Relaxed surfaces of CsTe4Ni20W4Cu4 (P4/mmm)

Miller indices refer to the conventional cell with roughly a = 5.1 Å, c = 19.2 Å. A slab's termination, or an adsorbate's site, needn't be the most stable one. Unless it was free, the lattice is the bulk crystal's, which may come from another functional.

A (210) slab (5 Cs, 20 Cu, 100 Ni, 20 Te and 20 W atoms), relaxed in r2SCAN+rVV10 with the first 66 atoms held:
165
Lattice="11.4512 0 0 0 19.4562 0 0 0 27.2595" pbc="T T F"
Cu 3.435 0 11.625
Cu 9.161 0 11.625
Ni 3.435 3.423 11.625
W 9.161 3.414 11.625
Te 3.435 6.929 11.625
Cs 9.161 9.728 11.625
Te 3.435 12.527 11.625
Ni 3.435 16.033 11.625
W 9.161 16.042 11.625
Ni 5.153 1.711 12.197
Ni 10.88 1.711 12.198
Ni 5.153 5.17 12.199
Ni 10.878 5.17 12.198
Ni 5.153 14.286 12.199
Ni 10.878 14.286 12.198
Ni 5.153 17.745 12.197
Ni 10.88 17.745 12.198
Cu 1.145 0 12.77
Cu 6.871 0 12.77
W 1.145 3.422 12.77
Ni 6.871 3.423 12.77
Te 6.871 6.929 12.77
Te 6.871 12.527 12.77
W 1.145 16.034 12.77
Ni 6.871 16.033 12.77
Ni 2.862 1.711 13.343
Ni 8.588 1.711 13.344
Ni 2.864 5.17 13.343
Ni 8.589 5.17 13.342
Ni 2.864 14.286 13.343
Ni 8.589 14.286 13.342
Ni 2.862 17.745 13.343
Ni 8.588 17.745 13.344
Cu 4.58 0 13.916
Cu 10.306 0 13.916
W 4.58 3.414 13.916
Ni 10.306 3.423 13.916
Te 10.306 6.929 13.916
Cs 4.58 9.728 13.916
Te 10.306 12.527 13.916
W 4.58 16.042 13.916
Ni 10.306 16.033 13.916
Ni 0.573 1.711 14.487
Ni 6.299 1.711 14.488
Ni 0.572 5.17 14.489
Ni 6.297 5.17 14.488
Ni 0.572 14.286 14.489
Ni 6.297 14.286 14.488
Ni 0.573 17.745 14.487
Ni 6.299 17.745 14.488
Cu 2.29 0 15.061
Cu 8.016 0 15.061
Ni 2.29 3.423 15.061
W 8.016 3.422 15.061
Te 2.29 6.929 15.061
Te 2.29 12.527 15.061
Ni 2.29 16.033 15.061
W 8.016 16.034 15.061
Ni 4.008 1.711 15.634
Ni 9.733 1.711 15.633
Ni 4.008 5.17 15.632
Ni 9.734 5.17 15.634
Ni 4.008 14.286 15.632
Ni 9.734 14.286 15.634
Ni 4.008 17.745 15.634
Ni 9.733 17.745 15.633
Te 8.438 4.965 7.547
Te 3.019 5.162 7.507
Te 3.019 14.294 7.507
Te 8.438 14.491 7.547
Cu 10.258 0 8.191
Cu 4.622 0 8.313
Ni 4.505 3.281 8.289
Ni 4.505 16.175 8.289
W 10.5 3.268 8.35
W 10.5 16.189 8.35
Ni 0.671 4.964 8.754
Ni 6.251 4.958 8.782
Ni 0.671 14.492 8.754
Ni 6.251 14.499 8.782
Ni 0.556 1.544 8.882
Ni 6.267 1.718 8.876
Cs 2.473 9.728 8.927
Ni 6.267 17.738 8.876
Ni 0.556 17.912 8.882
Cu 2.359 0 9.236
W 2.263 3.192 9.287
W 2.263 16.264 9.287
Cu 8.029 0 9.383
Ni 8.059 3.348 9.407
Ni 8.059 16.108 9.407
Ni 9.758 5.092 9.821
Ni 9.758 14.364 9.821
Ni 9.747 1.665 9.918
Ni 4 5.148 9.895
Ni 4 14.309 9.895
Ni 9.747 17.791 9.918
Ni 4.003 1.648 9.957
Ni 4.003 17.808 9.957
Te 11.416 6.901 10.206
Te 11.416 12.555 10.206
W 5.718 3.4 10.436
W 5.718 16.057 10.436
Cu 5.779 0 10.5
Cu 11.443 0 10.577
Ni 0 3.429 10.557
Ni 0 16.027 10.557
Ni 1.726 5.13 11.041
Ni 7.443 5.135 11.04
Ni 1.726 14.326 11.041
Ni 7.443 14.321 11.04
Ni 1.734 1.663 11.094
Ni 7.465 1.72 11.095
Ni 7.465 17.736 11.095
Ni 1.734 17.793 11.094
Cu 5.722 0 16.154
Ni 5.726 3.43 16.153
Ni 5.726 16.026 16.153
Cu 11.376 0 16.25
W 0.022 3.4 16.263
W 0.022 16.056 16.263
Te 5.703 6.91 16.416
Te 5.703 12.546 16.416
Cs 11.408 9.728 16.613
Ni 1.685 1.66 16.726
Ni 7.422 1.659 16.745
Ni 1.685 17.796 16.726
Ni 7.422 17.797 16.745
Ni 1.748 5.131 16.832
Ni 1.748 14.325 16.832
Ni 7.412 5.13 16.901
Ni 7.412 14.326 16.901
Ni 9.141 3.377 17.205
Ni 9.141 16.079 17.205
Cu 3.414 0 17.28
Cu 9.195 0 17.429
W 3.442 3.258 17.382
W 3.442 16.198 17.382
Ni 5.182 1.535 17.932
Ni 10.863 1.799 17.928
Ni 10.863 17.657 17.928
Ni 5.182 17.922 17.932
Ni 5.061 5.081 17.964
Te 9.251 6.605 17.976
Te 9.251 12.851 17.976
Ni 5.061 14.375 17.964
Ni 10.906 4.802 18.05
Ni 10.906 14.655 18.05
Cu 1.072 0 18.422
W 6.732 3.277 18.416
W 6.732 16.179 18.416
Ni 1.251 3.289 18.47
Ni 1.251 16.168 18.47
Cu 7.007 0 18.571
Cs 6.849 9.728 18.814
Ni 8.574 1.892 18.936
Ni 8.574 17.564 18.936
Ni 2.907 1.546 18.957
Ni 2.907 17.91 18.957
Ni 8.596 4.479 19.157
Ni 8.596 14.977 19.157
Te 2.742 5.213 19.29
Te 2.742 14.243 19.29
Ni 4.536 3.266 19.503
Ni 4.536 16.19 19.503

A (211) slab (5 Cs, 20 Cu, 100 Ni, 20 Te and 20 W atoms), relaxed in r2SCAN+rVV10 with the first 61 atoms held:
165
Lattice="11.4512 0 0 -4.5805 19.5905 0 0 0 27.7514" pbc="T T F"
Ni -0.573 6.005 11.934
Ni 5.153 6.005 11.935
Cu 3.435 0.803 11.97
Cu 9.161 0.803 11.97
Ni -2.862 15.192 12.005
Ni 2.864 15.192 12.006
Ni -0.572 2.57 12.339
Ni 5.153 2.57 12.338
Te 6.871 7.819 12.297
Ni -1.145 16.994 12.37
W 4.58 17.003 12.369
W 1.145 4.335 12.707
Ni 6.871 4.337 12.707
Ni 0.573 18.761 12.738
Ni 6.299 18.761 12.739
Te -1.145 13.512 12.78
Cu 1.145 0.937 13.107
Cu 6.871 0.937 13.107
Ni 2.864 6.139 13.072
Ni 8.589 6.139 13.071
Cs 4.58 10.732 13.107
Ni 0.572 15.326 13.144
Ni 6.297 15.326 13.143
Te -1.145 7.953 13.435
Ni 2.862 2.704 13.476
Ni 8.588 2.704 13.477
W -3.435 17.129 13.507
Ni 2.29 17.128 13.507
W 4.58 4.462 13.845
Ni 10.306 4.471 13.844
Te 2.29 13.646 13.917
Ni -1.719 18.895 13.876
Ni 4.008 18.895 13.877
Cu 4.58 1.071 14.245
Cu 10.306 1.071 14.245
Ni 0.572 6.273 14.21
Ni 6.297 6.273 14.208
Ni -1.717 15.46 14.281
Ni 4.008 15.459 14.28
Ni 0.573 2.837 14.612
Ni 6.299 2.837 14.613
Te 2.29 8.087 14.572
W 0 17.271 14.644
Ni 5.726 17.262 14.645
Ni 2.29 4.604 14.982
W 8.016 4.603 14.982
Ni -4.008 19.029 15.012
Ni 1.719 19.029 15.014
Te 5.726 13.78 15.055
Ni 4.008 6.407 15.345
Ni 9.734 6.407 15.346
Cu 2.29 1.205 15.382
Cu 8.016 1.205 15.382
Cs 0 11 15.382
Ni 1.717 15.593 15.417
Ni 7.443 15.594 15.419
Te 5.726 8.22 15.709
Ni 4.008 2.971 15.751
Ni 9.733 2.971 15.75
Ni -2.29 17.396 15.782
W 3.435 17.397 15.782
Cs 2.893 7.095 6.902
Te 7.352 15.332 7.234
Te 0.378 14.933 7.524
Ni 4.615 3.638 8.303
Te 6.42 5.597 8.261
Ni -1.878 15.263 8.439
Ni 4.085 18.109 8.398
Ni 0.509 4.861 8.49
Ni 3.975 15.373 8.523
Cu 10.329 0.378 8.621
Cu 4.559 0.32 8.67
Ni 6.265 2.041 9.031
Ni 0.529 2.313 9.035
W 5.867 16.697 8.973
Ni -0.047 16.829 9.018
Ni 7.908 3.805 9.331
W 2.392 3.795 9.37
Te -0.097 7.127 9.409
Cs -1.456 11.799 9.373
Ni 1.785 18.381 9.385
Ni -4.031 18.431 9.494
Cu 2.218 0.582 9.582
Ni 9.704 5.343 9.576
Ni 4.112 5.612 9.641
Ni 1.687 15.148 9.643
Cu 8.09 0.567 9.692
Ni 7.553 15.025 9.739
Ni 9.738 2.361 10.049
Ni 4 2.183 10.098
Te 3.395 13.439 10.064
W -2.259 16.868 10.088
Ni 3.419 16.801 10.243
W 5.74 3.926 10.433
Ni 5.178 18.525 10.529
Ni -0.626 18.581 10.516
Ni 0.017 4.026 10.58
Ni 1.745 5.799 10.658
Ni 7.414 5.828 10.745
Ni -0.601 15.141 10.821
Ni 5.176 15.1 10.765
Cu 5.774 0.63 10.855
Cu -0.006 0.732 10.852
Te 3.454 7.621 10.929
Ni 1.755 2.408 11.24
W 1.111 16.928 11.181
Ni 7.464 2.39 11.252
Ni 6.868 16.85 11.296
Te 6.907 13.38 11.449
W 9.133 4.176 11.525
Ni 3.435 4.211 11.617
Ni -2.863 18.672 11.645
Ni 2.882 18.645 11.666
W 0.021 4.723 16.144
Ni 5.755 4.76 16.095
Ni -0.588 19.148 16.137
Ni 5.131 19.154 16.111
Te -2.359 13.997 16.416
Cu -0.03 1.332 16.501
Cu 5.716 1.339 16.459
Ni 1.732 6.495 16.498
Ni 7.45 6.521 16.475
Ni -0.577 15.735 16.593
Ni 5.171 15.807 16.574
Ni 7.436 3.038 16.845
Ni 1.694 3.102 16.845
Ni 1.166 17.528 16.832
W 6.903 17.588 16.99
Te 9.204 8.341 17.097
Ni 9.17 4.885 17.164
Ni -2.85 19.36 17.236
W 3.472 4.82 17.309
Ni 2.814 19.333 17.264
Cu 9.15 1.378 17.65
Cu 3.42 1.522 17.599
Ni 5.173 6.662 17.613
Te 1.248 14.112 17.561
Ni -0.571 6.618 17.701
Ni -2.885 15.965 17.812
Ni 2.89 15.959 17.764
Ni 5.197 3.131 18.01
Ni -0.596 3.176 18.03
Ni 4.522 17.776 17.978
W -1.15 17.75 18.116
Ni 1.12 4.901 18.35
Ni 6.339 19.452 18.339
Ni 0.546 19.563 18.345
W 6.888 4.791 18.427
Cu 1.153 1.615 18.719
Ni 2.93 6.607 18.721
Ni 8.508 6.608 18.769
Cs 6.093 12.975 18.823
Ni 0.544 16.168 18.771
Cu 6.899 1.55 18.854
Ni 6.355 16.396 18.923
Ni 8.611 3.251 19.006
W 2.038 17.934 19.041
Ni 2.956 3.34 19.052
Ni -3.31 17.924 19.121
Ni 2.971 0.079 19.384
Ni 4.676 5.008 19.427
W 10.154 4.997 19.355
Te 0.769 6.776 19.971
Te 6.167 6.953 19.979
Te 4.146 16.416 20.051

A (213) slab (5 Cs, 20 Cu, 100 Ni, 20 Te and 20 W atoms), relaxed in r2SCAN+rVV10 with the first 66 atoms held:
165
Lattice="11.4512 0 0 -2.2902 20.6337 0 0 0 26.3935" pbc="T T F"
Te 5.726 10.347 11.429
Ni 0.573 4.854 11.546
Ni 6.299 4.855 11.547
Ni 2.29 6.659 11.517
W 8.016 6.658 11.517
Ni 4.008 8.498 11.474
Ni 9.734 8.498 11.475
Ni 2.862 1.246 11.607
Ni 8.588 1.246 11.608
Cu 4.58 3.05 11.577
Cu 10.306 3.05 11.577
W -1.145 20.076 11.637
Ni 4.58 20.075 11.637
Te 1.145 16.388 11.725
Ni 2.862 18.237 11.68
Ni 8.587 18.237 11.679
Te 9.161 10.728 12.509
Ni 4.008 5.236 12.628
Ni 9.733 5.236 12.627
W 0 7.032 12.6
Ni 5.726 7.041 12.597
Ni 1.717 8.879 12.555
Ni 7.443 8.879 12.556
Ni 0.573 1.627 12.686
Ni 6.299 1.628 12.687
Cu 2.29 3.432 12.657
Cu 8.016 3.432 12.657
Cs 6.871 13.749 12.657
W 2.29 20.465 12.714
Ni 8.016 20.456 12.717
Te 4.58 16.769 12.805
Ni 0.573 18.618 12.759
Ni 6.298 18.618 12.758
Ni -0.572 9.26 13.634
Ni 5.154 9.261 13.635
Te 1.145 11.109 13.589
Cu 0 3.813 13.737
Cu 5.726 3.813 13.737
Ni 1.719 5.617 13.707
Ni 7.444 5.617 13.706
W 3.435 7.421 13.677
Ni 9.161 7.422 13.677
Ni 2.29 0.204 13.797
W 8.016 0.205 13.796
Ni 4.008 2.009 13.767
Ni 9.733 2.009 13.766
Ni -1.718 19 13.839
Ni 4.007 18.999 13.838
Te 8.016 17.15 13.884
Ni 2.862 9.642 14.715
Ni 8.587 9.642 14.714
Te 4.58 11.491 14.669
Ni 1.719 2.39 14.847
Ni 7.444 2.39 14.845
Cu 3.435 4.194 14.816
Cu 9.161 4.194 14.816
Ni -0.573 5.999 14.787
Ni 5.152 5.999 14.786
Ni 1.145 7.803 14.756
W 6.871 7.795 14.759
Cs 2.29 14.511 14.816
W 0 0.594 14.873
Ni 5.726 0.585 14.876
Ni 1.718 19.38 14.918
Ni 7.444 19.381 14.919
Te 0 17.532 14.964
Te 6.882 5.384 6.708
Te 0.502 16.724 7.237
Cs 6.264 9.631 7.32
Ni 2.22 18.642 7.538
Ni 5.163 6.693 8.126
Ni -0.618 7.096 8.321
Te 4.28 17.059 8.252
Ni -1.692 17.413 8.329
Cu 5.698 1.89 8.357
Ni 3.305 5.365 8.352
W 9.07 5.477 8.393
Ni 5.654 19.12 8.431
Ni 9.702 0.09 8.491
Ni 3.964 0.186 8.491
Cu -0.045 1.896 8.477
Ni 1.611 3.646 8.462
Ni 7.348 3.704 8.471
W 0.017 19.055 8.572
Te 10.219 9.422 8.977
Ni 2.94 7.592 9.178
Cu 9.144 2.317 9.296
W 1.194 5.799 9.342
Ni 8.582 7.643 9.341
Ni 7.47 17.786 9.281
Cu 3.456 2.365 9.381
Ni 5.155 4.093 9.426
Ni 10.827 4.116 9.351
W 3.444 19.459 9.431
Ni 1.732 0.58 9.464
Ni 7.413 0.577 9.471
Ni 6.937 5.907 9.458
Ni 1.724 17.447 9.547
Ni 9.211 19.435 9.509
Cs 0.144 13.194 9.826
Te 2.362 9.805 10.129
Te 8.913 16.049 10.233
Ni 0.574 8.072 10.327
W 4.55 6.228 10.378
Ni 6.279 8.048 10.394
Cu 1.129 2.678 10.546
Cu 6.868 2.671 10.546
Ni 2.868 4.435 10.53
Ni 8.623 4.443 10.499
Ni 10.333 6.255 10.517
W 6.838 19.713 10.499
Ni 5.149 0.905 10.558
Ni 10.863 0.882 10.588
Ni -0.627 17.836 10.601
Ni 5.149 17.874 10.569
Ni 1.142 19.659 10.65
Ni 4.579 8.221 15.744
Cu 6.847 4.588 15.835
Ni 2.859 6.347 15.832
Ni 8.606 6.353 15.81
Ni 0.57 10.01 15.82
Ni 6.35 10.04 15.789
Ni 9.174 0.971 15.91
Ni 5.139 2.811 15.868
Ni 10.861 2.798 15.875
Cu 1.14 4.57 15.87
W 10.332 8.169 15.891
W 3.467 1.013 16.009
Ni -0.563 19.814 16
Ni 5.149 19.822 16.046
Te 8.251 11.842 16.125
Te 3.389 18.054 16.218
Ni 4.005 10.43 16.85
Ni 1.141 1.378 16.932
Ni 0.595 6.676 16.922
Ni 6.27 6.67 16.933
Ni 7.965 8.44 16.884
Ni 2.853 3.165 16.953
Ni 8.547 3.213 16.961
Cu 4.539 4.89 17.007
W 2.273 8.426 16.963
W 6.803 1.45 17.071
Cu 10.324 4.901 17.149
Ni 9.697 10.111 17.089
Ni 8.598 20.284 17.139
Ni 2.844 20.251 17.164
Cs 9.102 15.545 17.336
Te 6.885 18.518 17.399
W 5.705 8.823 17.825
Ni 6.352 3.596 17.932
Cu 8.028 5.361 17.924
Ni 4.033 7.06 17.904
Ni 9.766 7.146 17.898
Ni 4.641 1.803 18.025
W 10.221 1.928 17.967
Ni 0.632 3.466 17.956
Cu 2.29 5.334 18.024
Ni 0.055 8.772 17.957
Ni 7.426 10.473 18.043
Ni 2.945 0.109 18.119
Ni 8.564 0.187 18.116
Te 1.437 10.834 18.139
Ni 3.495 9.236 18.855
Te 5.235 11.126 19.166
Te 0.764 0.511 19.262

A (102) slab (3 Cs, 12 Cu, 60 Ni, 12 Te and 12 W atoms), relaxed in r2SCAN+rVV10 with the first 37 atoms held:
99
Lattice="5.1211 0 0 0 21.9874 0 0 0 29.6396" pbc="T T F"
Ni 1.281 20.519 12.386
Ni 3.84 20.519 12.386
Cu 0 18.409 12.722
Cu 2.561 18.409 12.722
Ni 1.281 16.299 13.057
Ni 3.84 16.299 13.057
W 0 14.195 13.397
Ni 2.561 14.187 13.393
Te 2.561 3.746 13.684
Ni 1.28 12.045 13.711
Ni 3.841 12.045 13.711
Ni 1.28 1.594 13.997
Ni 3.841 1.594 13.997
Te 0 9.892 14.025
Ni 0 21.438 14.316
W 2.561 21.437 14.315
Ni 1.281 19.327 14.651
Ni 3.84 19.327 14.651
Cs 0 6.223 14.987
Cu 0 17.216 14.987
Cu 2.561 17.216 14.987
Ni 1.281 15.105 15.324
Ni 3.84 15.105 15.324
Ni 0 12.995 15.659
W 2.561 12.996 15.659
Te 0 2.553 15.949
Ni 1.28 10.852 15.978
Ni 3.841 10.852 15.978
Ni 1.28 0.4 16.264
Ni 3.841 0.4 16.264
Te 2.561 8.699 16.291
W 0 20.238 16.578
Ni 2.561 20.245 16.582
Ni 1.281 18.134 16.918
Ni 3.84 18.134 16.918
Cu 0 16.024 17.253
Cu 2.561 16.024 17.253
Cs 0 5.838 7.063
Te 2.561 2.937 7.349
Cu 2.561 20.788 8.22
Cu 0 20.753 8.313
Ni 1.289 18.693 8.59
Ni 3.832 18.693 8.59
Ni 2.561 16.646 8.892
W 0 16.712 8.98
Ni 1.28 14.613 9.112
Ni 3.841 14.613 9.112
Ni 1.279 3.726 9.343
Ni 3.842 3.726 9.343
Te 0 12.511 9.263
W 2.561 1.678 9.747
Ni 0 1.684 9.84
Ni 1.307 21.653 10.145
Ni 3.814 21.653 10.145
Cu 0 19.571 10.475
Cu 2.561 19.58 10.481
Ni 1.278 17.504 10.847
Ni 3.843 17.504 10.847
Te 0 4.975 11.002
W 2.561 15.43 11.019
Ni 0 15.406 11.176
Ni 1.271 13.298 11.392
Ni 3.85 13.298 11.392
Ni 1.297 2.781 11.65
Ni 3.824 2.781 11.65
Te 2.561 11.173 11.74
W 0 0.642 12.004
Ni 2.561 0.661 12.098
Ni 1.276 13.916 17.561
Ni 3.845 13.916 17.561
Ni 2.561 11.795 17.872
W 0 11.816 18.003
Te 2.561 1.271 18.234
Ni 1.29 9.659 18.301
Ni 3.831 9.659 18.301
Ni 1.272 21.134 18.583
Ni 3.849 21.134 18.583
Ni 0 19.026 18.796
Te 0 7.454 18.942
W 2.561 19.002 18.941
Ni 1.275 16.912 19.117
Ni 3.846 16.912 19.117
Cu 0 14.81 19.543
Cu 2.561 14.825 19.481
Ni 1.299 12.778 19.846
Ni 3.822 12.778 19.846
Ni 0 10.755 20.138
W 2.561 10.738 20.18
Ni 1.276 8.698 20.604
Ni 3.846 8.698 20.604
Te 0 21.925 20.714
Ni 1.285 19.824 20.854
Ni 3.836 19.824 20.854
W 0 17.739 20.972
Ni 2.561 17.791 21.084
Ni 1.293 15.772 21.33
Ni 3.828 15.772 21.33
Te 2.561 9.5 22.588
Cs 0 6.599 22.888

A (212) slab (5 Cs, 20 Cu, 100 Ni, 20 Te and 20 W atoms), relaxed in r2SCAN+rVV10 with the first 62 atoms held:
165
Lattice="11.4512 0 0 2.2902 19.9881 0 0 0 27.3622" pbc="T T F"
Ni 1.717 3.109 11.7
Ni 7.442 3.109 11.699
Ni 3.435 4.906 11.864
W 9.161 4.898 11.866
Ni 5.153 6.739 12.022
Ni 10.878 6.739 12.021
Te 10.306 14.293 12.007
Te 6.871 8.582 12.175
Ni 6.297 16.136 12.161
Ni 12.023 16.136 12.162
Ni 2.29 17.968 12.318
W 8.016 17.97 12.318
Ni 4.008 19.766 12.484
Ni 9.733 19.766 12.483
Cu 3.435 1.574 12.649
Cu 9.161 1.574 12.649
Cs 4.58 11.569 12.649
Ni 5.153 3.371 12.813
Ni 10.88 3.371 12.814
W 1.145 5.168 12.979
Ni 6.871 5.169 12.979
Ni 2.864 7.001 13.136
Ni 8.589 7.001 13.135
Te 2.29 14.555 13.122
Te 10.306 8.844 13.29
Ni 4.008 16.398 13.275
Ni 9.734 16.399 13.276
Ni 5.726 18.231 13.433
W 11.451 18.239 13.431
Ni 5.153 0.04 13.597
Ni 10.88 0.04 13.598
Cu 1.145 1.837 13.763
Cu 6.871 1.837 13.763
Ni 2.862 3.634 13.928
Ni 8.588 3.634 13.929
W 4.58 5.423 14.095
Ni 10.306 5.431 14.093
Te 5.726 14.818 14.236
Ni 6.297 7.263 14.25
Ni 12.023 7.264 14.251
Te 2.29 9.107 14.405
Ni 7.443 16.661 14.392
Ni 13.168 16.661 14.39
W 3.435 18.494 14.547
Ni 9.161 18.493 14.548
Ni 2.862 0.302 14.712
Ni 8.588 0.303 14.714
Cu 4.58 2.099 14.878
Cu 10.306 2.099 14.878
Cs 11.451 12.093 14.878
Ni 0.573 3.896 15.042
Ni 6.299 3.896 15.043
Ni 2.29 5.694 15.208
W 8.016 5.692 15.208
Ni 4.008 7.526 15.364
Ni 9.734 7.526 15.365
Te 9.161 15.08 15.351
Te 5.726 9.369 15.519
Ni 5.154 16.923 15.506
Ni 10.879 16.923 15.505
W 6.871 18.764 15.66
Ni 12.596 18.755 15.662
Te 8.044 4.135 6.947
Te 9.699 15.102 7.618
Cs 7.188 8.348 8.099
Ni 11.421 16.966 8.088
Cu 6.84 0.458 8.263
Cu 1.093 0.442 8.358
Ni 2.755 2.22 8.513
Ni 8.494 2.272 8.516
Ni 6.306 5.27 8.481
Te 2.168 15.416 8.5
Ni 4.439 3.941 8.576
W 10.225 4.055 8.63
Ni 11.977 5.688 8.732
Ni 7.484 15.706 8.724
Ni 3.415 17.468 8.993
W 9.182 17.331 9.116
Cu 10.285 0.794 9.229
Ni 5.197 19.005 9.226
Cu 4.62 0.822 9.345
Ni 10.856 19.058 9.258
Ni 0.518 2.586 9.446
Ni 6.299 2.573 9.505
Cs 11.985 12.066 9.458
W 2.328 4.274 9.607
Ni 4.075 6.071 9.637
Te 11.35 7.929 9.635
Ni 8.085 4.368 9.734
Ni 5.172 15.959 9.71
Ni 9.721 6.111 9.799
Ni 10.839 15.611 9.968
Ni 6.915 17.561 10.128
W 12.608 17.555 10.057
Ni 2.792 19.312 10.337
Ni 8.587 19.324 10.312
Cu 2.29 1.018 10.456
Cu 8.018 1.061 10.481
Te 6.638 14.152 10.479
Ni 4.006 2.798 10.649
Ni 9.771 2.811 10.615
W 5.693 4.598 10.676
Ni 11.481 4.61 10.823
Ni 1.72 6.439 10.831
Te 3.506 8.192 10.792
Ni 7.422 6.397 10.9
Ni 2.881 15.916 10.981
Ni 8.527 15.88 11.034
W 4.574 17.756 11.136
Ni 10.31 17.67 11.278
Ni 6.321 19.529 11.419
Ni 12.031 19.534 11.4
Cu 5.739 1.349 11.569
Cu 11.456 1.335 11.567
Ni 0.55 0.563 15.825
Ni 6.303 0.569 15.755
Cu 2.261 2.33 15.992
Cu 8.004 2.346 15.953
Ni 3.991 4.103 16.126
Ni 9.733 4.136 16.107
Ni 5.715 5.986 16.244
W 11.47 5.925 16.386
Ni 1.719 7.755 16.511
Ni 7.486 7.791 16.487
Ni 8.616 17.247 16.644
Te 12.554 15.465 16.669
Ni 2.849 17.253 16.722
Ni 4.573 19.042 16.673
W 10.332 19.073 16.836
Ni 3.982 0.887 16.899
Ni 9.727 0.907 16.89
Cu 5.745 2.616 17.016
Te 9.388 9.528 17.038
Cu 11.503 2.648 17.144
Ni 1.759 4.347 17.235
Ni 7.438 4.328 17.242
Ni 9.112 6.092 17.399
W 3.439 6.057 17.476
Ni 5.149 8.064 17.582
Ni 8.003 19.333 17.741
Ni 10.844 7.71 17.806
Ni 6.343 17.618 17.784
Ni 11.921 17.539 17.851
W 13.586 19.36 17.869
Ni 7.465 1.141 17.981
Te 4.603 15.939 18.021
Ni 1.752 0.944 18.102
Cu 9.166 2.904 18.149
Cs 6.601 12.052 18.111
Cu 3.386 2.865 18.281
Ni 5.194 4.551 18.277
Ni 10.904 4.697 18.29
W 6.841 6.341 18.38
Ni 1.211 6.294 18.496
Ni 8.545 7.964 18.79
Ni 4.063 18.243 18.847
Te 2.597 8.318 18.9
Ni 9.685 18.157 18.909
W 5.978 19.706 18.916
Ni 11.489 19.653 18.948
Ni 10.92 1.382 19.015
Ni 5.274 1.501 19.001
Ni 4.644 6.64 19.452
Te 6.363 8.5 19.981
Te 8.242 19.634 20.496

A (100) slab (3 Cs, 12 Cu, 60 Ni, 12 Te and 12 W atoms), relaxed in r2SCAN+rVV10 with the first 33 atoms held:
99
Lattice="5.1211 0 0 0 19.4562 0 0 0 30.4637" pbc="T T F"
Cu 0 0 13.311
Cu 2.561 0 13.311
W 0 3.414 13.311
Ni 2.561 3.423 13.311
Te 2.561 6.929 13.311
Cs 0 9.728 13.311
Te 2.561 12.527 13.311
W 0 16.042 13.311
Ni 2.561 16.033 13.311
Ni 1.281 1.711 14.592
Ni 3.84 1.711 14.592
Ni 1.28 5.17 14.591
Ni 3.841 5.17 14.591
Ni 1.28 14.286 14.591
Ni 3.841 14.286 14.591
Ni 1.281 17.745 14.592
Ni 3.84 17.745 14.592
Cu 0 0 15.872
Cu 2.561 0 15.872
Ni 0 3.423 15.872
W 2.561 3.422 15.872
Te 0 6.929 15.872
Te 0 12.527 15.872
Ni 0 16.033 15.872
W 2.561 16.034 15.872
Ni 1.281 1.711 17.151
Ni 3.84 1.711 17.151
Ni 1.28 5.17 17.153
Ni 3.841 5.17 17.153
Ni 1.28 14.286 17.153
Ni 3.841 14.286 17.153
Ni 1.281 17.745 17.151
Ni 3.84 17.745 17.151
Te 2.561 5.317 7.119
Te 2.561 14.139 7.119
Cs 0 9.728 7.974
Cu 0 0 8.178
Cu 2.561 0 8.305
W 0 3.231 8.33
Ni 2.561 3.196 8.273
W 0 16.225 8.33
Ni 2.561 16.26 8.273
Ni 1.275 5.042 9.351
Ni 3.846 5.042 9.351
Ni 1.275 14.414 9.351
Ni 3.846 14.414 9.351
Ni 1.246 1.612 9.528
Ni 3.875 1.612 9.528
Ni 1.246 17.844 9.528
Ni 3.875 17.844 9.528
Te 0 6.902 10.46
Te 0 12.554 10.46
W 2.561 3.391 10.721
W 2.561 16.065 10.721
Cu 2.561 0 10.843
Ni 0 3.427 10.756
Ni 0 16.029 10.756
Cu 0 0 10.854
Ni 1.277 5.183 11.968
Ni 3.844 5.183 11.968
Ni 1.277 14.273 11.968
Ni 3.844 14.273 11.968
Ni 1.285 1.723 12.068
Ni 3.836 1.723 12.068
Ni 1.285 17.733 12.068
Ni 3.836 17.733 12.068
Cu 0 0 18.353
Cu 2.561 0 18.35
Ni 2.561 3.443 18.394
Ni 2.561 16.014 18.394
W 0 3.404 18.474
W 0 16.053 18.474
Te 2.561 6.816 18.67
Te 2.561 12.64 18.67
Cs 0 9.728 19.35
Ni 1.287 1.601 19.629
Ni 3.834 1.601 19.629
Ni 1.287 17.856 19.629
Ni 3.834 17.856 19.629
Ni 1.267 5.05 19.878
Ni 3.854 5.05 19.878
Ni 1.267 14.406 19.878
Ni 3.854 14.406 19.878
Ni 0 3.213 20.911
Ni 0 16.243 20.911
Cu 0 0 21.014
W 2.561 3.186 20.959
W 2.561 16.27 20.959
Cu 2.561 0 21.102
Te 0 6.094 21.899
Te 0 13.362 21.899
Ni 1.262 1.683 22.264
Ni 3.859 1.683 22.264
Ni 1.262 17.773 22.264
Ni 3.859 17.773 22.264
Ni 1.311 4.154 22.69
Ni 3.81 4.154 22.69
Ni 1.311 15.302 22.69
Ni 3.81 15.302 22.69
